Relaxed surfaces of Cs2LiVO4 (Cmc21)

Miller indices refer to the conventional cell with roughly a = 6.1 Å, b = 12.2 Å, c = 8.2 Å. A slab's termination, or an adsorbate's site, needn't be the most stable one. Unless it was free, the lattice is the bulk crystal's, which may come from another functional.

A (100) slab (16 Cs, 8 Li, 32 O and 8 V atoms), relaxed in r2SCAN+rVV10 with the first 28 atoms held:
64
Lattice="8.1476 0 0 0 12.0813 0 0 0 28.1955" pbc="T T F"
Cs 1.128 1.284 12.599
O 4.137 1.664 12.599
V 5.684 2.395 12.599
Li 3.388 3.574 12.599
O 5.327 4.073 12.599
Cs 8.139 5.215 12.599
Cs 4.065 6.866 12.599
O 1.253 8.008 12.599
Li 7.462 8.508 12.599
V 1.61 9.686 12.599
O 0.063 10.417 12.599
Cs 5.201 10.797 12.599
O 6.548 1.945 14.009
O 2.474 10.136 14.009
O 2.474 4.095 14.186
O 6.548 7.986 14.186
Cs 4.065 0.826 15.597
O 1.253 1.967 15.597
Li 7.462 2.467 15.597
V 1.61 3.646 15.597
O 0.063 4.377 15.597
Cs 5.201 4.757 15.597
Cs 1.128 7.325 15.597
O 4.137 7.705 15.597
V 5.684 8.436 15.597
Li 3.388 9.614 15.597
O 5.327 10.114 15.597
Cs 8.139 11.256 15.597
O 2.705 3.865 8.364
O 6.779 8.217 8.364
Cs 5.177 4.983 9.358
Cs 1.104 7.098 9.358
Cs 4.02 0.894 9.599
V 1.676 3.559 9.639
O 0.112 4.313 9.577
O 4.186 7.768 9.577
V 5.75 8.522 9.639
Cs 8.094 11.187 9.599
O 1.23 1.875 9.742
O 5.304 10.206 9.742
Li 7.619 2.576 9.912
Li 3.545 9.505 9.912
O 2.454 4.071 11.085
O 6.528 8.01 11.085
O 6.495 1.892 11.153
O 2.421 10.19 11.153
O 2.421 4.149 17.043
O 6.495 7.932 17.043
O 6.528 1.97 17.11
O 2.454 10.112 17.11
Li 3.545 3.465 18.283
Li 7.619 8.617 18.283
O 5.304 4.165 18.454
O 1.23 7.916 18.454
O 4.186 1.727 18.618
V 5.75 2.482 18.556
Cs 8.094 5.146 18.596
Cs 4.02 6.935 18.596
V 1.676 9.6 18.556
O 0.112 10.354 18.618
Cs 1.104 1.058 18.837
Cs 5.177 11.024 18.837
O 6.779 2.176 19.831
O 2.705 9.905 19.831

A (100) slab (24 Cs, 12 Li, 48 O and 12 V atoms), relaxed in r2SCAN+rVV10 with the first 36 atoms held:
96
Lattice="8.1476 0 0 0 12.0813 0 0 0 34.1915" pbc="T T F"
O 6.548 1.945 14.009
O 2.474 10.136 14.009
O 2.474 4.095 14.186
O 6.548 7.986 14.186
Cs 4.065 0.826 15.597
O 1.253 1.967 15.597
Li 7.462 2.467 15.597
V 1.61 3.646 15.597
O 0.063 4.377 15.597
Cs 5.201 4.757 15.597
Cs 1.128 7.325 15.597
O 4.137 7.705 15.597
V 5.684 8.436 15.597
Li 3.388 9.614 15.597
O 5.327 10.114 15.597
Cs 8.139 11.256 15.597
O 2.474 4.095 17.007
O 6.548 7.986 17.007
O 6.548 1.945 17.184
O 2.474 10.136 17.184
Cs 1.128 1.284 18.595
O 4.137 1.664 18.595
V 5.684 2.395 18.595
Li 3.388 3.574 18.595
O 5.327 4.073 18.595
Cs 8.139 5.215 18.595
Cs 4.065 6.866 18.595
O 1.253 8.008 18.595
Li 7.462 8.508 18.595
V 1.61 9.686 18.595
O 0.063 10.417 18.595
Cs 5.201 10.797 18.595
O 6.548 1.945 20.005
O 2.474 10.136 20.005
O 2.474 4.095 20.182
O 6.548 7.986 20.182
O 2.644 3.878 8.367
O 6.718 8.204 8.367
Cs 5.15 4.984 9.3
Cs 1.076 7.097 9.3
Cs 3.97 0.842 9.635
O 0.085 4.311 9.643
O 4.159 7.77 9.643
Cs 8.044 11.24 9.635
V 1.658 3.568 9.674
V 5.731 8.513 9.674
O 1.222 1.886 9.803
O 5.296 10.195 9.803
Li 7.606 2.569 9.992
Li 3.533 9.512 9.992
O 2.473 4.099 11.093
O 6.547 7.982 11.093
O 6.463 1.776 11.155
O 2.389 10.306 11.155
O 5.379 4.036 12.524
O 1.305 8.046 12.524
V 5.678 2.358 12.587
Li 3.405 3.583 12.607
Cs 0.015 5.265 12.57
Cs 4.089 6.816 12.57
Li 7.479 8.499 12.607
V 1.604 9.723 12.587
Cs 1.161 1.258 12.681
O 4.118 1.671 12.651
O 0.044 10.411 12.651
Cs 5.235 10.824 12.681
O 0.044 4.37 21.541
Cs 5.235 4.783 21.511
Cs 1.161 7.298 21.511
O 4.118 7.711 21.541
Cs 4.089 0.775 21.622
Li 7.479 2.458 21.584
V 1.604 3.683 21.605
V 5.678 8.399 21.605
Li 3.405 9.623 21.584
Cs 0.015 11.306 21.622
O 1.305 2.005 21.668
O 5.379 10.076 21.668
O 2.389 4.265 23.036
O 6.463 7.816 23.036
O 6.547 1.941 23.099
O 2.473 10.14 23.099
Li 3.533 3.471 24.2
Li 7.606 8.61 24.2
O 5.296 4.155 24.389
O 1.222 7.927 24.389
O 4.159 1.73 24.548
V 5.731 2.472 24.517
V 1.658 9.609 24.517
O 0.085 10.352 24.548
Cs 8.044 5.199 24.556
Cs 3.97 6.882 24.556
Cs 1.076 1.056 24.892
Cs 5.15 11.025 24.892
O 6.718 2.163 25.825
O 2.644 9.918 25.825
